Relaxed structures from a DFT study of cyclo[CH2CH2CH2CH2CH] adsorbed on Si-terminated C54-TiSi2(111)

They can include metastable forms and reference structures, such as a clean host or a free molecule. Learned potentials proposed many of the starting structures, and made any amorphous part.

A slab (C5H9Si48Ti24), relaxed in rev-vdW-DF2 with the first 30 atoms held:
86
Lattice="11.8869 0 0 -3.2621 11.4608 0 0 0 25" pbc="T T F"
Si 0.07 2.651 6
Si 6.014 2.651 6
Si 2.945 6.471 6
Si 8.889 6.471 6
Si -0.123 10.292 6
Si 5.82 10.292 6
Si 3.042 1.896 6.934
Si 8.986 1.896 6.934
Si -0.026 5.716 6.934
Si 5.917 5.716 6.934
Si 2.849 9.536 6.934
Si 8.792 9.536 6.934
Ti 5.072 0.384 7.256
Ti 11.016 0.384 7.256
Ti 2.004 4.204 7.256
Ti 7.947 4.204 7.256
Ti -1.065 8.024 7.256
Ti 4.879 8.024 7.256
Ti -0.968 3.448 8.19
Ti 4.975 3.448 8.19
Ti 1.907 7.269 8.19
Ti 7.85 7.269 8.19
Ti -1.162 11.089 8.19
Ti 4.782 11.089 8.19
Si 1.062 1.936 8.512
Si 7.005 1.936 8.512
Si 3.937 5.757 8.512
Si 9.88 5.757 8.512
Si 0.868 9.577 8.512
Si 6.812 9.577 8.512
Si 0.922 5.021 9.449
Si 3.996 1.208 9.458
Si 9.941 1.203 9.458
Si 6.876 5.031 9.458
Si -2.142 8.848 9.46
Si 3.8 8.851 9.459
Si 8.867 3.447 9.733
Si 2.916 3.451 9.726
Si -0.148 7.267 9.723
Si 5.793 7.269 9.738
Si 2.725 11.093 9.732
Si 8.673 11.09 9.732
Si -0.057 2.692 10.549
Si 5.898 2.696 10.546
Si 8.777 6.522 10.543
Si -0.249 10.34 10.541
Si 5.692 10.321 10.544
Si 2.826 6.544 10.562
Ti 1.992 1.178 11.127
Ti 7.938 1.177 11.122
Ti -1.069 5.004 11.123
Ti 4.859 5.006 11.118
Ti 1.788 8.83 11.112
Ti 7.738 8.817 11.126
Ti 4.928 0.444 11.899
Ti 10.879 0.445 11.896
Ti 1.868 4.249 11.896
Ti 7.812 4.257 11.9
Ti -1.19 8.074 11.902
Ti 4.747 8.08 11.924
Si 3.822 2.734 12.248
Si 0.821 6.576 12.23
Si 6.702 6.552 12.237
Si 9.77 2.749 12.26
Si -2.322 10.378 12.259
Si 3.616 10.385 12.255
Si 0.22 2.604 12.916
Si 6.157 2.599 12.911
Si 3.152 6.229 12.922
Si 9.038 6.406 12.904
Si 0.015 10.244 12.9
Si 5.96 10.282 12.903
H 4.644 7.968 14.107
C 3.86 7.219 14.417
H 2.013 8.423 14.649
H 5.08 5.422 14.919
C 2.772 7.906 15.257
C 4.494 6.216 15.408
H 1.282 6.358 15.626
H 2.931 4.735 15.748
H 3.251 8.671 15.895
C 2.182 6.766 16.113
H 5.185 6.769 16.069
C 3.287 5.674 16.201
H 1.873 7.129 17.103
H 3.563 5.442 17.239

A slab (C5H9Si48Ti24), relaxed in rev-vdW-DF2 with the first 30 atoms held:
86
Lattice="11.8869 0 0 -3.2621 11.4608 0 0 0 25" pbc="T T F"
Si 0.07 2.651 6
Si 6.014 2.651 6
Si 2.945 6.471 6
Si 8.889 6.471 6
Si -0.123 10.292 6
Si 5.82 10.292 6
Si 3.042 1.896 6.934
Si 8.986 1.896 6.934
Si -0.026 5.716 6.934
Si 5.917 5.716 6.934
Si 2.849 9.536 6.934
Si 8.792 9.536 6.934
Ti 5.072 0.384 7.256
Ti 11.016 0.384 7.256
Ti 2.004 4.204 7.256
Ti 7.947 4.204 7.256
Ti -1.065 8.024 7.256
Ti 4.879 8.024 7.256
Ti -0.968 3.448 8.19
Ti 4.975 3.448 8.19
Ti 1.907 7.269 8.19
Ti 7.85 7.269 8.19
Ti -1.162 11.089 8.19
Ti 4.782 11.089 8.19
Si 1.062 1.936 8.512
Si 7.005 1.936 8.512
Si 3.937 5.757 8.512
Si 9.88 5.757 8.512
Si 0.868 9.577 8.512
Si 6.812 9.577 8.512
Si 0.923 5.021 9.45
Si 3.995 1.21 9.457
Si 9.942 1.203 9.459
Si 6.877 5.031 9.457
Si -2.141 8.848 9.461
Si 3.801 8.851 9.457
Si 8.867 3.447 9.733
Si 2.916 3.455 9.728
Si -0.147 7.266 9.723
Si 5.793 7.269 9.737
Si 2.724 11.093 9.729
Si 8.673 11.09 9.732
Si -0.056 2.693 10.549
Si 5.898 2.695 10.545
Si 8.777 6.522 10.543
Si -0.251 10.342 10.541
Si 5.693 10.321 10.545
Si 2.832 6.548 10.572
Ti 1.991 1.18 11.127
Ti 7.939 1.178 11.121
Ti -1.068 5.005 11.123
Ti 4.863 5.005 11.114
Ti 1.786 8.833 11.106
Ti 7.737 8.818 11.127
Ti 4.928 0.445 11.897
Ti 10.88 0.445 11.896
Ti 1.872 4.251 11.903
Ti 7.812 4.258 11.899
Ti -1.188 8.075 11.902
Ti 4.744 8.08 11.92
Si 3.823 2.733 12.245
Si 0.825 6.58 12.227
Si 6.701 6.554 12.238
Si 3.617 10.389 12.245
Si 9.77 2.749 12.26
Si -2.319 10.379 12.259
Si 0.221 2.605 12.915
Si 6.158 2.599 12.909
Si 3.165 6.221 12.935
Si 9.037 6.408 12.903
Si 0.02 10.24 12.9
Si 5.96 10.283 12.904
H 4.612 8.057 14.039
C 3.883 7.263 14.38
H 2.665 9.028 14.9
H 4.774 5.301 15.011
H 1.836 7.486 15.157
C 2.815 7.992 15.236
C 4.69 6.344 15.359
H 5.721 6.727 15.447
H 3.123 5.72 16.734
C 3.942 6.459 16.697
C 3.351 7.872 16.668
H 4.149 8.617 16.833
H 2.574 8.038 17.428
H 4.597 6.271 17.559

A slab (C5H9Si48Ti24), relaxed in rev-vdW-DF2 with the first 30 atoms held:
86
Lattice="11.8869 0 0 -3.2621 11.4608 0 0 0 25" pbc="T T F"
Si 0.07 2.651 6
Si 6.014 2.651 6
Si 2.945 6.471 6
Si 8.889 6.471 6
Si -0.123 10.292 6
Si 5.82 10.292 6
Si 3.042 1.896 6.934
Si 8.986 1.896 6.934
Si -0.026 5.716 6.934
Si 5.917 5.716 6.934
Si 2.849 9.536 6.934
Si 8.792 9.536 6.934
Ti 5.072 0.384 7.256
Ti 11.016 0.384 7.256
Ti 2.004 4.204 7.256
Ti 7.947 4.204 7.256
Ti -1.065 8.024 7.256
Ti 4.879 8.024 7.256
Ti -0.968 3.448 8.19
Ti 4.975 3.448 8.19
Ti 1.907 7.269 8.19
Ti 7.85 7.269 8.19
Ti -1.162 11.089 8.19
Ti 4.782 11.089 8.19
Si 1.062 1.936 8.512
Si 7.005 1.936 8.512
Si 3.937 5.757 8.512
Si 9.88 5.757 8.512
Si 0.868 9.577 8.512
Si 6.812 9.577 8.512
Si 9.934 1.201 9.449
Si 4.002 1.211 9.458
Si 0.925 5.031 9.458
Si 6.871 5.028 9.46
Si -2.141 8.849 9.458
Si 3.805 8.844 9.459
Si 2.918 3.449 9.736
Si 8.865 3.446 9.724
Si -0.149 7.273 9.732
Si 5.799 7.27 9.731
Si 2.73 11.088 9.733
Si 8.666 11.092 9.727
Si 5.904 2.703 10.544
Si 2.818 6.501 10.543
Si 8.763 6.52 10.542
Si -0.239 10.336 10.546
Si 5.694 10.333 10.549
Si -0.048 2.724 10.564
Ti 1.986 1.185 11.116
Ti 7.945 1.185 11.124
Ti -1.086 5.01 11.112
Ti 4.863 4.998 11.126
Ti 1.802 8.819 11.122
Ti 7.742 8.819 11.127
Ti 4.938 0.437 11.899
Ti 10.883 0.43 11.898
Ti 1.873 4.261 11.922
Ti 7.823 4.254 11.902
Ti -1.208 8.085 11.899
Ti 4.744 8.086 11.896
Si 3.831 2.732 12.23
Si 9.836 2.759 12.234
Si -2.314 10.375 12.248
Si 0.742 6.566 12.255
Si 6.692 6.558 12.259
Si 3.634 10.39 12.26
Si 0.283 2.412 12.925
Si 6.165 2.586 12.905
Si 9.028 6.424 12.901
Si 3.086 6.464 12.902
Si 0.021 10.24 12.911
Si 5.972 10.246 12.916
H 1.794 4.167 14.071
C 1.021 3.412 14.4
H -0.832 4.599 14.673
H 2.274 1.633 14.885
C -0.046 4.103 15.264
C 1.692 2.425 15.383
H 10.367 2.564 15.735
H 0.14 0.946 15.757
H 0.446 4.885 15.87
H 2.393 2.992 16.021
C 0.512 1.879 16.21
C -0.593 2.974 16.165
H 0.82 1.635 17.236
H -0.845 3.352 17.165

A slab (C5H9Si48Ti24), relaxed in rev-vdW-DF2 with the first 30 atoms held:
86
Lattice="11.8869 0 0 -3.2621 11.4608 0 0 0 25" pbc="T T F"
Si 0.07 2.651 6
Si 6.014 2.651 6
Si 2.945 6.471 6
Si 8.889 6.471 6
Si -0.123 10.292 6
Si 5.82 10.292 6
Si 3.042 1.896 6.934
Si 8.986 1.896 6.934
Si -0.026 5.716 6.934
Si 5.917 5.716 6.934
Si 2.849 9.536 6.934
Si 8.792 9.536 6.934
Ti 5.072 0.384 7.256
Ti 11.016 0.384 7.256
Ti 2.004 4.204 7.256
Ti 7.947 4.204 7.256
Ti -1.065 8.024 7.256
Ti 4.879 8.024 7.256
Ti -0.968 3.448 8.19
Ti 4.975 3.448 8.19
Ti 1.907 7.269 8.19
Ti 7.85 7.269 8.19
Ti -1.162 11.089 8.19
Ti 4.782 11.089 8.19
Si 1.062 1.936 8.512
Si 7.005 1.936 8.512
Si 3.937 5.757 8.512
Si 9.88 5.757 8.512
Si 0.868 9.577 8.512
Si 6.812 9.577 8.512
Si -2.147 8.841 9.449
Si 3.994 1.211 9.457
Si 9.94 1.208 9.46
Si 0.927 5.03 9.457
Si 6.874 5.023 9.459
Si 3.809 8.851 9.458
Si 8.867 3.449 9.732
Si 2.918 3.453 9.73
Si -0.153 7.274 9.728
Si 5.799 7.267 9.733
Si 2.725 11.09 9.737
Si 8.671 11.087 9.723
Si -0.057 2.701 10.542
Si 5.886 2.68 10.545
Si 2.83 6.515 10.545
Si 8.762 6.513 10.549
Si 5.709 10.343 10.543
Si -0.238 10.367 10.567
Ti 1.981 1.191 11.108
Ti 7.931 1.177 11.126
Ti -1.077 5 11.127
Ti 4.87 4.998 11.121
Ti 1.793 8.826 11.114
Ti 7.749 8.825 11.123
Ti 4.938 0.44 11.922
Ti 10.892 0.434 11.902
Ti 1.86 4.264 11.898
Ti 7.812 4.265 11.896
Ti -1.197 8.072 11.902
Ti 4.744 8.078 11.899
Si 3.81 2.747 12.249
Si 0.755 6.554 12.246
Si -2.245 10.4 12.227
Si 3.633 10.374 12.237
Si 9.762 2.739 12.259
Si 6.702 6.569 12.26
Si 0.215 2.598 12.901
Si 6.154 2.643 12.904
Si 3.09 6.418 12.91
Si 9.04 6.426 12.915
Si 0.092 10.048 12.929
Si 5.969 10.228 12.903
H 4.828 0.389 14.052
C 0.818 11.072 14.385
H 1.776 9.115 14.921
H 2.97 1.414 15.014
H -1.265 11.4 15.025
C 3.005 0.337 15.24
C 1.588 10.112 15.351
H 2.576 10.546 15.583
H -0.113 9.341 16.46
C 0.707 10.066 16.606
C 3.394 0.023 16.692
H 4.178 0.721 17.034
H 2.544 0.109 17.384
H 1.266 9.76 17.502

A slab (C5H9Si48Ti24), relaxed in rev-vdW-DF2 with the first 30 atoms held:
86
Lattice="11.8869 0 0 -3.2621 11.4608 0 0 0 25" pbc="T T F"
Si 0.07 2.651 6
Si 6.014 2.651 6
Si 2.945 6.471 6
Si 8.889 6.471 6
Si -0.123 10.292 6
Si 5.82 10.292 6
Si 3.042 1.896 6.934
Si 8.986 1.896 6.934
Si -0.026 5.716 6.934
Si 5.917 5.716 6.934
Si 2.849 9.536 6.934
Si 8.792 9.536 6.934
Ti 5.072 0.384 7.256
Ti 11.016 0.384 7.256
Ti 2.004 4.204 7.256
Ti 7.947 4.204 7.256
Ti -1.065 8.024 7.256
Ti 4.879 8.024 7.256
Ti -0.968 3.448 8.19
Ti 4.975 3.448 8.19
Ti 1.907 7.269 8.19
Ti 7.85 7.269 8.19
Ti -1.162 11.089 8.19
Ti 4.782 11.089 8.19
Si 1.062 1.936 8.512
Si 7.005 1.936 8.512
Si 3.937 5.757 8.512
Si 9.88 5.757 8.512
Si 0.868 9.577 8.512
Si 6.812 9.577 8.512
Si 9.941 1.211 9.45
Si 4 1.212 9.462
Si 0.914 5.027 9.457
Si 6.875 5.031 9.46
Si 3.808 8.846 9.462
Si -2.135 8.85 9.459
Si 2.916 3.451 9.736
Si 8.869 3.454 9.722
Si -0.145 7.274 9.741
Si 5.801 7.271 9.735
Si 2.729 11.089 9.735
Si 8.673 11.09 9.727
Si 5.909 2.706 10.545
Si 2.817 6.51 10.529
Si 8.78 6.521 10.547
Si -0.245 10.347 10.549
Si 5.702 10.341 10.546
Si -0.066 2.705 10.582
Ti 7.951 1.192 11.125
Ti -1.068 5.001 11.128
Ti 4.874 5.004 11.13
Ti 1.801 8.823 11.129
Ti 7.747 8.82 11.131
Ti 1.986 1.2 11.151
Ti 4.939 0.439 11.902
Ti 10.874 0.436 11.876
Ti 1.842 4.239 11.917
Ti 7.834 4.245 11.906
Ti -1.207 8.092 11.905
Ti 4.753 8.089 11.899
Si 3.837 2.743 12.224
Si 9.888 2.752 12.248
Si 0.735 6.563 12.283
Si 6.701 6.554 12.257
Si -2.315 10.393 12.259
Si 3.635 10.392 12.259
Si 6.164 2.592 12.907
Si 9.034 6.417 12.909
Si 3.069 6.457 12.876
Si 0.023 10.238 12.91
Si 5.972 10.244 12.911
Si 0.301 2.432 13.091
H 2.394 4.15 14.447
H 2.542 1.777 14.974
C 0.385 2.316 15.027
H 10.74 3.924 15.096
H -0.116 1.364 15.272
H 0.644 5.491 15.3
C 1.826 2.387 15.55
C 2.13 3.884 15.497
C -0.307 3.529 15.691
C 0.816 4.583 15.901
H 2.998 4.186 16.102
H 1.856 2.028 16.595
H -0.73 3.218 16.66
H 0.851 4.902 16.953
